Relaxed crystal structures

La24LuGa7O48 (Cm), relaxed in r2SCANh:
{"group": "Cm", "cell": {"a": 11.415, "b": 18.793, "c": 11.821, "beta": 90.03}, "sites": [["La", "2a", 0, 0, 0], ["La", "2a", 0.2458, 0, 0.7895], ["La", "2a", 0.4946, 0, 0.9993], ["La", "2a", 0.7467, 0, 0.7914], ["La", "4b", 0.2245, 0.3446, 0.9985], ["La", "4b", 0.2263, 0.4031, 0.5043], ["La", "4b", 0.2279, 0.0971, 0.5041], ["La", "4b", 0.2287, 0.1534, 0.0021], ["La", "4b", 0.2464, 0.2518, 0.2904], ["La", "4b", 0.4731, 0.098, 0.2892], ["La", "4b", 0.4767, 0.1528, 0.7874], ["La", "4b", 0.4768, 0.347, 0.7889], ["La", "4b", 0.4851, 0.4017, 0.2874], ["La", "4b", 0.4958, 0.2503, 0.501], ["Lu", "2a", 0.7177, 0, 0.2059], ["Ga", "2a", 0.211, 0, 0.2032], ["Ga", "2a", 0.4584, 0, 0.5872], ["Ga", "2a", 0.9573, 0, 0.5856], ["Ga", "4b", 0.2079, 0.2498, 0.7039], ["Ga", "4b", 0.4572, 0.2514, 0.0873], ["O", "2a", 0.1174, 0, 0.6075], ["O", "2a", 0.1483, 0, 0.3489], ["O", "2a", 0.371, 0, 0.1823], ["O", "2a", 0.3915, 0, 0.4435], ["O", "2a", 0.6175, 0, 0.6134], ["O", "2a", 0.6377, 0, 0.3616], ["O", "2a", 0.8944, 0, 0.4395], ["O", "2a", 0.8994, 0, 0.1809], ["O", "4b", 0.1094, 0.3303, 0.3843], ["O", "4b", 0.11, 0.4203, 0.8825], ["O", "4b", 0.1112, 0.0802, 0.8825], ["O", "4b", 0.1126, 0.172, 0.386], ["O", "4b", 0.1171, 0.2482, 0.1096], ["O", "4b", 0.1206, 0.4204, 0.1319], ["O", "4b", 0.1274, 0.1741, 0.6371], ["O", "4b", 0.1269, 0.325, 0.6356], ["O", "4b", 0.1348, 0.0764, 0.1346], ["O", "4b", 0.1469, 0.2508, 0.8501], ["O", "4b", 0.3601, 0.0793, 0.9058], ["O", "4b", 0.3597, 0.1716, 0.408], ["O", "4b", 0.3597, 0.4202, 0.9085], ["O", "4b", 0.3607, 0.3308, 0.4063], ["O", "4b", 0.3678, 0.2501, 0.6817], ["O", "4b", 0.3761, 0.1766, 0.1566], ["O", "4b", 0.3759, 0.3275, 0.1541], ["O", "4b", 0.3775, 0.0756, 0.6555], ["O", "4b", 0.3779, 0.4245, 0.6555], ["O", "4b", 0.3966, 0.2499, 0.9408]]}

La24Ga7SbO48 (Cm), relaxed in r2SCANh:
{"group": "Cm", "cell": {"a": 11.455, "b": 18.797, "c": 11.827, "beta": 90.68}, "sites": [["La", "2a", 0, 0, 0], ["La", "2a", 0.242, 0, 0.7924], ["La", "2a", 0.4884, 0, 0.004], ["La", "2a", 0.7409, 0, 0.7956], ["La", "4b", 0.2191, 0.0971, 0.5077], ["La", "4b", 0.2204, 0.4013, 0.5093], ["La", "4b", 0.2244, 0.3455, 0.0026], ["La", "4b", 0.2247, 0.1541, 0.0047], ["La", "4b", 0.2376, 0.2519, 0.2941], ["La", "4b", 0.4598, 0.0982, 0.2956], ["La", "4b", 0.4724, 0.1529, 0.792], ["La", "4b", 0.4718, 0.3467, 0.7913], ["La", "4b", 0.4763, 0.403, 0.2876], ["La", "4b", 0.4892, 0.2507, 0.5038], ["Ga", "2a", 0.2043, 0, 0.2066], ["Ga", "2a", 0.4509, 0, 0.5914], ["Ga", "2a", 0.9495, 0, 0.5896], ["Ga", "4b", 0.2027, 0.25, 0.708], ["Ga", "4b", 0.4536, 0.2507, 0.0908], ["Sb", "2a", 0.7057, 0, 0.2269], ["O", "2a", 0.1095, 0, 0.6108], ["O", "2a", 0.1411, 0, 0.3518], ["O", "2a", 0.3653, 0, 0.1869], ["O", "2a", 0.377, 0, 0.4503], ["O", "2a", 0.6052, 0, 0.3627], ["O", "2a", 0.6108, 0, 0.6143], ["O", "2a", 0.8832, 0, 0.4446], ["O", "2a", 0.9252, 0, 0.174], ["O", "4b", 0.1012, 0.3304, 0.388], ["O", "4b", 0.1049, 0.1723, 0.3886], ["O", "4b", 0.1053, 0.4208, 0.8905], ["O", "4b", 0.1092, 0.0816, 0.8823], ["O", "4b", 0.1132, 0.2508, 0.1116], ["O", "4b", 0.1189, 0.425, 0.1446], ["O", "4b", 0.1207, 0.1749, 0.6404], ["O", "4b", 0.1217, 0.3256, 0.6398], ["O", "4b", 0.1369, 0.0789, 0.1375], ["O", "4b", 0.1432, 0.2525, 0.8539], ["O", "4b", 0.3508, 0.1719, 0.4129], ["O", "4b", 0.3525, 0.3306, 0.4103], ["O", "4b", 0.3554, 0.4196, 0.9093], ["O", "4b", 0.3569, 0.0794, 0.9103], ["O", "4b", 0.3618, 0.2497, 0.6852], ["O", "4b", 0.3711, 0.4245, 0.6594], ["O", "4b", 0.372, 0.0757, 0.6605], ["O", "4b", 0.3724, 0.1766, 0.1595], ["O", "4b", 0.3715, 0.3262, 0.1569], ["O", "4b", 0.3925, 0.2507, 0.9439]]}

La24Ga7TiO48 (Cm), relaxed in r2SCANh:
{"group": "Cm", "cell": {"a": 11.365, "b": 18.801, "c": 11.811, "beta": 90.27}, "sites": [["La", "2a", 0, 0, 0], ["La", "2a", 0.2494, 0, 0.789], ["La", "2a", 0.4992, 0, 0.0005], ["La", "2a", 0.7479, 0, 0.7916], ["La", "4b", 0.001, 0.2493, 0.5006], ["La", "4b", 0.0175, 0.1545, 0.7896], ["La", "4b", 0.0179, 0.3471, 0.788], ["La", "4b", 0.0192, 0.4031, 0.2879], ["La", "4b", 0.0199, 0.0973, 0.2876], ["La", "4b", 0.2506, 0.2504, 0.2899], ["La", "4b", 0.2685, 0.3469, 0.0029], ["La", "4b", 0.2677, 0.4031, 0.5032], ["La", "4b", 0.2686, 0.1531, 0.0016], ["La", "4b", 0.271, 0.0971, 0.5011], ["Ga", "2a", 0.2888, 0, 0.2028], ["Ga", "2a", 0.5376, 0, 0.5873], ["Ga", "2a", 0.7889, 0, 0.2048], ["Ga", "4b", 0.0375, 0.2499, 0.0866], ["Ga", "4b", 0.2871, 0.2501, 0.7034], ["Ti", "2a", 0.0352, 0, 0.5891], ["O", "2a", 0.1164, 0, 0.4459], ["O", "2a", 0.1281, 0, 0.1818], ["O", "2a", 0.356, 0, 0.3468], ["O", "2a", 0.3771, 0, 0.6092], ["O", "2a", 0.6011, 0, 0.442], ["O", "2a", 0.6283, 0, 0.1825], ["O", "2a", 0.853, 0, 0.3509], ["O", "2a", 0.8699, 0, 0.6176], ["O", "4b", 0.0987, 0.2495, 0.9406], ["O", "4b", 0.1165, 0.08, 0.65], ["O", "4b", 0.1166, 0.4241, 0.6559], ["O", "4b", 0.118, 0.1741, 0.1542], ["O", "4b", 0.1183, 0.3254, 0.1549], ["O", "4b", 0.1266, 0.2507, 0.6821], ["O", "4b", 0.1353, 0.0793, 0.905], ["O", "4b", 0.1345, 0.4202, 0.9082], ["O", "4b", 0.1364, 0.3294, 0.4071], ["O", "4b", 0.1371, 0.1709, 0.405], ["O", "4b", 0.3489, 0.2499, 0.8499], ["O", "4b", 0.3682, 0.0757, 0.1341], ["O", "4b", 0.3675, 0.3258, 0.6358], ["O", "4b", 0.3686, 0.1751, 0.6353], ["O", "4b", 0.3686, 0.4244, 0.1361], ["O", "4b", 0.3772, 0.2499, 0.1088], ["O", "4b", 0.3845, 0.0791, 0.8828], ["O", "4b", 0.3854, 0.4201, 0.8849], ["O", "4b", 0.3873, 0.1712, 0.3828], ["O", "4b", 0.3866, 0.3303, 0.3841]]}

La24Ga7SbO48 (Cm), relaxed in PBEsol:
{"group": "Cm", "cell": {"a": 11.376, "b": 18.678, "c": 11.755, "beta": 90.68}, "sites": [["La", "2a", 0, 0, 0], ["La", "2a", 0.2431, 0, 0.7926], ["La", "2a", 0.4901, 0, 0.0048], ["La", "2a", 0.7415, 0, 0.7953], ["La", "4b", 0.2196, 0.0971, 0.5076], ["La", "4b", 0.2204, 0.4017, 0.5091], ["La", "4b", 0.2248, 0.1541, 0.0045], ["La", "4b", 0.2251, 0.3458, 0.0033], ["La", "4b", 0.2386, 0.2518, 0.2941], ["La", "4b", 0.4616, 0.0979, 0.2958], ["La", "4b", 0.4722, 0.3466, 0.7913], ["La", "4b", 0.473, 0.1529, 0.7924], ["La", "4b", 0.4763, 0.403, 0.2884], ["La", "4b", 0.4899, 0.2507, 0.504], ["Ga", "2a", 0.204, 0, 0.2069], ["Ga", "2a", 0.4514, 0, 0.5907], ["Ga", "2a", 0.9501, 0, 0.5888], ["Ga", "4b", 0.2032, 0.25, 0.7085], ["Ga", "4b", 0.4542, 0.2505, 0.0905], ["Sb", "2a", 0.7093, 0, 0.2293], ["O", "2a", 0.1118, 0, 0.611], ["O", "2a", 0.1379, 0, 0.3531], ["O", "2a", 0.3665, 0, 0.1865], ["O", "2a", 0.3742, 0, 0.4488], ["O", "2a", 0.6035, 0, 0.368], ["O", "2a", 0.6128, 0, 0.6159], ["O", "2a", 0.8822, 0, 0.4419], ["O", "2a", 0.9168, 0, 0.1728], ["O", "4b", 0.102, 0.3301, 0.3883], ["O", "4b", 0.1053, 0.1723, 0.3885], ["O", "4b", 0.1061, 0.421, 0.8908], ["O", "4b", 0.1098, 0.0813, 0.8827], ["O", "4b", 0.1155, 0.2509, 0.1119], ["O", "4b", 0.1198, 0.1742, 0.6398], ["O", "4b", 0.1197, 0.424, 0.1444], ["O", "4b", 0.1206, 0.3263, 0.6395], ["O", "4b", 0.1331, 0.0792, 0.1369], ["O", "4b", 0.1417, 0.2522, 0.8558], ["O", "4b", 0.3517, 0.1719, 0.4125], ["O", "4b", 0.3534, 0.3306, 0.4101], ["O", "4b", 0.3564, 0.4197, 0.9089], ["O", "4b", 0.3577, 0.0793, 0.9106], ["O", "4b", 0.364, 0.2496, 0.685], ["O", "4b", 0.3702, 0.4239, 0.6595], ["O", "4b", 0.3711, 0.0764, 0.661], ["O", "4b", 0.3712, 0.1756, 0.16], ["O", "4b", 0.3709, 0.3265, 0.158], ["O", "4b", 0.391, 0.2506, 0.9422]]}

La24DyGa7O48 (Cm), relaxed in r2SCAN:
{"group": "Cm", "cell": {"a": 11.445, "b": 18.823, "c": 11.839, "beta": 90.07}, "sites": [["La", "2a", 0, 0, 0], ["La", "2a", 0.2448, 0, 0.7898], ["La", "2a", 0.4935, 0, 0], ["La", "2a", 0.7455, 0, 0.792], ["La", "4b", 0.2227, 0.3444, 0.9986], ["La", "4b", 0.2246, 0.4029, 0.5053], ["La", "4b", 0.2268, 0.0972, 0.5049], ["La", "4b", 0.2279, 0.1535, 0.0024], ["La", "4b", 0.2452, 0.2521, 0.2909], ["La", "4b", 0.4712, 0.0981, 0.2898], ["La", "4b", 0.4754, 0.1528, 0.7879], ["La", "4b", 0.4753, 0.3471, 0.7895], ["La", "4b", 0.4857, 0.4013, 0.2874], ["La", "4b", 0.4944, 0.2504, 0.5016], ["Dy", "2a", 0.7194, 0, 0.2085], ["Ga", "2a", 0.2104, 0, 0.2037], ["Ga", "2a", 0.4572, 0, 0.5876], ["Ga", "2a", 0.9554, 0, 0.5851], ["Ga", "4b", 0.2066, 0.2497, 0.7046], ["Ga", "4b", 0.4558, 0.2518, 0.0877], ["O", "2a", 0.1157, 0, 0.6072], ["O", "2a", 0.1469, 0, 0.3493], ["O", "2a", 0.3705, 0, 0.1828], ["O", "2a", 0.3883, 0, 0.4445], ["O", "2a", 0.6161, 0, 0.6152], ["O", "2a", 0.6326, 0, 0.3651], ["O", "2a", 0.8912, 0, 0.4385], ["O", "2a", 0.9051, 0, 0.1809], ["O", "4b", 0.1081, 0.3304, 0.3848], ["O", "4b", 0.1088, 0.4203, 0.8828], ["O", "4b", 0.1103, 0.0804, 0.8824], ["O", "4b", 0.1119, 0.1724, 0.3869], ["O", "4b", 0.1156, 0.2477, 0.1104], ["O", "4b", 0.1178, 0.4198, 0.132], ["O", "4b", 0.1252, 0.325, 0.6361], ["O", "4b", 0.1258, 0.1739, 0.6378], ["O", "4b", 0.1352, 0.0767, 0.1347], ["O", "4b", 0.1454, 0.2509, 0.8509], ["O", "4b", 0.3584, 0.1718, 0.4087], ["O", "4b", 0.3584, 0.4201, 0.9093], ["O", "4b", 0.359, 0.0792, 0.9063], ["O", "4b", 0.3596, 0.3311, 0.4066], ["O", "4b", 0.3665, 0.2501, 0.6821], ["O", "4b", 0.3745, 0.1771, 0.1574], ["O", "4b", 0.3741, 0.3282, 0.1543], ["O", "4b", 0.3761, 0.0757, 0.6562], ["O", "4b", 0.3765, 0.4245, 0.6557], ["O", "4b", 0.3952, 0.25, 0.941]]}

La24BiGa7O48 (Cm), relaxed in r2SCANh:
{"group": "Cm", "cell": {"a": 11.457, "b": 18.798, "c": 11.829, "beta": 90.46}, "sites": [["La", "2a", 0, 0, 0], ["La", "2a", 0.2424, 0, 0.7914], ["La", "2a", 0.4894, 0, 0.0022], ["La", "2a", 0.7422, 0, 0.7945], ["La", "4b", 0.2211, 0.4019, 0.5083], ["La", "4b", 0.2219, 0.0972, 0.5071], ["La", "4b", 0.2228, 0.3446, 0.0002], ["La", "4b", 0.2258, 0.1538, 0.004], ["La", "4b", 0.2406, 0.2522, 0.293], ["La", "4b", 0.4637, 0.0981, 0.2941], ["La", "4b", 0.4729, 0.1527, 0.7903], ["La", "4b", 0.4726, 0.347, 0.7907], ["La", "4b", 0.4816, 0.4017, 0.2874], ["La", "4b", 0.4908, 0.2507, 0.5031], ["Bi", "2a", 0.7139, 0, 0.2193], ["Ga", "2a", 0.2067, 0, 0.2056], ["Ga", "2a", 0.4528, 0, 0.5903], ["Ga", "2a", 0.9506, 0, 0.5872], ["Ga", "4b", 0.2037, 0.2499, 0.7068], ["Ga", "4b", 0.4538, 0.2513, 0.09], ["O", "2a", 0.1105, 0, 0.6087], ["O", "2a", 0.1431, 0, 0.3507], ["O", "2a", 0.367, 0, 0.1859], ["O", "2a", 0.379, 0, 0.4494], ["O", "2a", 0.6121, 0, 0.3698], ["O", "2a", 0.6119, 0, 0.6164], ["O", "2a", 0.884, 0, 0.4417], ["O", "2a", 0.9215, 0, 0.1771], ["O", "4b", 0.1036, 0.3305, 0.3869], ["O", "4b", 0.1062, 0.4205, 0.887], ["O", "4b", 0.1079, 0.1727, 0.3885], ["O", "4b", 0.1091, 0.0812, 0.8825], ["O", "4b", 0.1132, 0.249, 0.1113], ["O", "4b", 0.1133, 0.4208, 0.1376], ["O", "4b", 0.1223, 0.1745, 0.6399], ["O", "4b", 0.1224, 0.3251, 0.6385], ["O", "4b", 0.1368, 0.0781, 0.1364], ["O", "4b", 0.1439, 0.252, 0.8528], ["O", "4b", 0.3536, 0.172, 0.4117], ["O", "4b", 0.3552, 0.3312, 0.4088], ["O", "4b", 0.3561, 0.4197, 0.9096], ["O", "4b", 0.357, 0.0793, 0.9086], ["O", "4b", 0.3628, 0.2499, 0.6842], ["O", "4b", 0.3723, 0.1773, 0.1595], ["O", "4b", 0.3718, 0.3273, 0.1557], ["O", "4b", 0.3731, 0.0757, 0.6592], ["O", "4b", 0.3728, 0.4246, 0.6579], ["O", "4b", 0.3931, 0.2502, 0.9431]]}

La24YGa7O48 (Cm), relaxed in r2SCANh:
{"group": "Cm", "cell": {"a": 11.429, "b": 18.794, "c": 11.822, "beta": 90.05}, "sites": [["La", "2a", 0, 0, 0], ["La", "2a", 0.2448, 0, 0.79], ["La", "2a", 0.4936, 0, 0.0001], ["La", "2a", 0.7455, 0, 0.7922], ["La", "4b", 0.2224, 0.3443, 0.9986], ["La", "4b", 0.2245, 0.4029, 0.5054], ["La", "4b", 0.227, 0.0972, 0.505], ["La", "4b", 0.2279, 0.1535, 0.0025], ["La", "4b", 0.2453, 0.2521, 0.2911], ["La", "4b", 0.4713, 0.0981, 0.2898], ["La", "4b", 0.4754, 0.1528, 0.788], ["La", "4b", 0.4753, 0.3471, 0.7896], ["La", "4b", 0.486, 0.4013, 0.2876], ["La", "4b", 0.4945, 0.2504, 0.5016], ["Y", "2a", 0.7197, 0, 0.2084], ["Ga", "2a", 0.2103, 0, 0.2036], ["Ga", "2a", 0.4571, 0, 0.5878], ["Ga", "2a", 0.9554, 0, 0.5854], ["Ga", "4b", 0.2065, 0.2497, 0.7046], ["Ga", "4b", 0.4557, 0.2519, 0.088], ["O", "2a", 0.1155, 0, 0.6071], ["O", "2a", 0.1471, 0, 0.3491], ["O", "2a", 0.3702, 0, 0.1831], ["O", "2a", 0.3885, 0, 0.4449], ["O", "2a", 0.6159, 0, 0.615], ["O", "2a", 0.6328, 0, 0.3648], ["O", "2a", 0.8914, 0, 0.439], ["O", "2a", 0.9046, 0, 0.1811], ["O", "4b", 0.1081, 0.3304, 0.385], ["O", "4b", 0.1088, 0.4203, 0.8828], ["O", "4b", 0.1102, 0.0804, 0.8826], ["O", "4b", 0.112, 0.1724, 0.387], ["O", "4b", 0.1153, 0.2477, 0.1104], ["O", "4b", 0.1176, 0.4198, 0.1319], ["O", "4b", 0.1253, 0.3249, 0.6362], ["O", "4b", 0.1259, 0.174, 0.6379], ["O", "4b", 0.1352, 0.0766, 0.1348], ["O", "4b", 0.1456, 0.2509, 0.8508], ["O", "4b", 0.3584, 0.4201, 0.9095], ["O", "4b", 0.3589, 0.0793, 0.9063], ["O", "4b", 0.3585, 0.1718, 0.4088], ["O", "4b", 0.3597, 0.3312, 0.4067], ["O", "4b", 0.3662, 0.2501, 0.6823], ["O", "4b", 0.3745, 0.1773, 0.1575], ["O", "4b", 0.3742, 0.3281, 0.1544], ["O", "4b", 0.3762, 0.0756, 0.6563], ["O", "4b", 0.3766, 0.4246, 0.6558], ["O", "4b", 0.3953, 0.25, 0.9414]]}

La24Ga7VO48 (Cm), relaxed in r2SCANh:
{"group": "Cm", "cell": {"a": 11.368, "b": 18.779, "c": 11.812, "beta": 90.02}, "sites": [["La", "2a", 0, 0, 0], ["La", "2a", 0.2491, 0, 0.2108], ["La", "2a", 0.4987, 0, 0.0005], ["La", "2a", 0.7495, 0, 0.2105], ["La", "4b", 0.2298, 0.3465, 0.9992], ["La", "4b", 0.2309, 0.0969, 0.4981], ["La", "4b", 0.2308, 0.1533, 0.9985], ["La", "4b", 0.2307, 0.4028, 0.4978], ["La", "4b", 0.2496, 0.2502, 0.7106], ["La", "4b", 0.4801, 0.097, 0.7124], ["La", "4b", 0.4804, 0.1531, 0.2127], ["La", "4b", 0.4805, 0.3469, 0.2122], ["La", "4b", 0.4825, 0.4029, 0.7128], ["La", "4b", 0.4994, 0.25, 0.5002], ["Ga", "2a", 0.2122, 0, 0.7972], ["Ga", "2a", 0.4617, 0, 0.4139], ["Ga", "2a", 0.9613, 0, 0.4141], ["Ga", "4b", 0.2117, 0.2499, 0.2969], ["Ga", "4b", 0.4614, 0.2503, 0.9138], ["V", "2a", 0.7134, 0, 0.7988], ["O", "2a", 0.1218, 0, 0.392], ["O", "2a", 0.15, 0, 0.6512], ["O", "2a", 0.3725, 0, 0.8191], ["O", "2a", 0.3987, 0, 0.5594], ["O", "2a", 0.6221, 0, 0.3921], ["O", "2a", 0.6462, 0, 0.6528], ["O", "2a", 0.8794, 0, 0.8199], ["O", "2a", 0.8988, 0, 0.5599], ["O", "4b", 0.1134, 0.4205, 0.1176], ["O", "4b", 0.1135, 0.0797, 0.1172], ["O", "4b", 0.1141, 0.1708, 0.6164], ["O", "4b", 0.1136, 0.3297, 0.6168], ["O", "4b", 0.1217, 0.2498, 0.8914], ["O", "4b", 0.1281, 0.4242, 0.8668], ["O", "4b", 0.1312, 0.1743, 0.3648], ["O", "4b", 0.1313, 0.3255, 0.3653], ["O", "4b", 0.1328, 0.0759, 0.8654], ["O", "4b", 0.1502, 0.2503, 0.1508], ["O", "4b", 0.3632, 0.0796, 0.0944], ["O", "4b", 0.3631, 0.4205, 0.0936], ["O", "4b", 0.3635, 0.1707, 0.5937], ["O", "4b", 0.3637, 0.3297, 0.5941], ["O", "4b", 0.3721, 0.25, 0.3194], ["O", "4b", 0.3813, 0.0757, 0.3456], ["O", "4b", 0.3807, 0.1748, 0.8455], ["O", "4b", 0.3807, 0.3261, 0.846], ["O", "4b", 0.3812, 0.4243, 0.3454], ["O", "4b", 0.4, 0.2501, 0.06]]}

La24ScGa7O48 (Cm), relaxed in r2SCANh:
{"group": "Cm", "cell": {"a": 11.389, "b": 18.787, "c": 11.817, "beta": 90.01}, "sites": [["La", "2a", 0, 0, 0], ["La", "2a", 0.2478, 0, 0.2109], ["La", "2a", 0.497, 0, 0.0009], ["La", "2a", 0.7485, 0, 0.2099], ["La", "4b", 0.2276, 0.3454, 0.0009], ["La", "4b", 0.2289, 0.403, 0.4972], ["La", "4b", 0.2297, 0.097, 0.4973], ["La", "4b", 0.23, 0.1532, 0.9984], ["La", "4b", 0.2484, 0.251, 0.7104], ["La", "4b", 0.477, 0.0974, 0.712], ["La", "4b", 0.4789, 0.153, 0.213], ["La", "4b", 0.4791, 0.347, 0.212], ["La", "4b", 0.4841, 0.4024, 0.713], ["La", "4b", 0.4981, 0.2501, 0.4999], ["Sc", "2a", 0.7155, 0, 0.7971], ["Ga", "2a", 0.212, 0, 0.7973], ["Ga", "2a", 0.4604, 0, 0.4137], ["Ga", "2a", 0.9598, 0, 0.4143], ["Ga", "4b", 0.2102, 0.2499, 0.2969], ["Ga", "4b", 0.4597, 0.2508, 0.9136], ["O", "2a", 0.1201, 0, 0.3923], ["O", "2a", 0.1496, 0, 0.6514], ["O", "2a", 0.3721, 0, 0.8189], ["O", "2a", 0.3958, 0, 0.5585], ["O", "2a", 0.6203, 0, 0.3896], ["O", "2a", 0.6433, 0, 0.6466], ["O", "2a", 0.8893, 0, 0.8193], ["O", "2a", 0.8974, 0, 0.5602], ["O", "4b", 0.1119, 0.33, 0.6166], ["O", "4b", 0.112, 0.4203, 0.1178], ["O", "4b", 0.1126, 0.0799, 0.1175], ["O", "4b", 0.1138, 0.1714, 0.6155], ["O", "4b", 0.1198, 0.2491, 0.8912], ["O", "4b", 0.1254, 0.4226, 0.8677], ["O", "4b", 0.1297, 0.1742, 0.3642], ["O", "4b", 0.1295, 0.3253, 0.3652], ["O", "4b", 0.134, 0.0761, 0.8657], ["O", "4b", 0.149, 0.2506, 0.1507], ["O", "4b", 0.362, 0.0794, 0.0946], ["O", "4b", 0.362, 0.1711, 0.5932], ["O", "4b", 0.3618, 0.4203, 0.0929], ["O", "4b", 0.3626, 0.3303, 0.5942], ["O", "4b", 0.3704, 0.2501, 0.3191], ["O", "4b", 0.3788, 0.1756, 0.8448], ["O", "4b", 0.3787, 0.3267, 0.8463], ["O", "4b", 0.3798, 0.0756, 0.3455], ["O", "4b", 0.3799, 0.4244, 0.3452], ["O", "4b", 0.3987, 0.25, 0.0599]]}
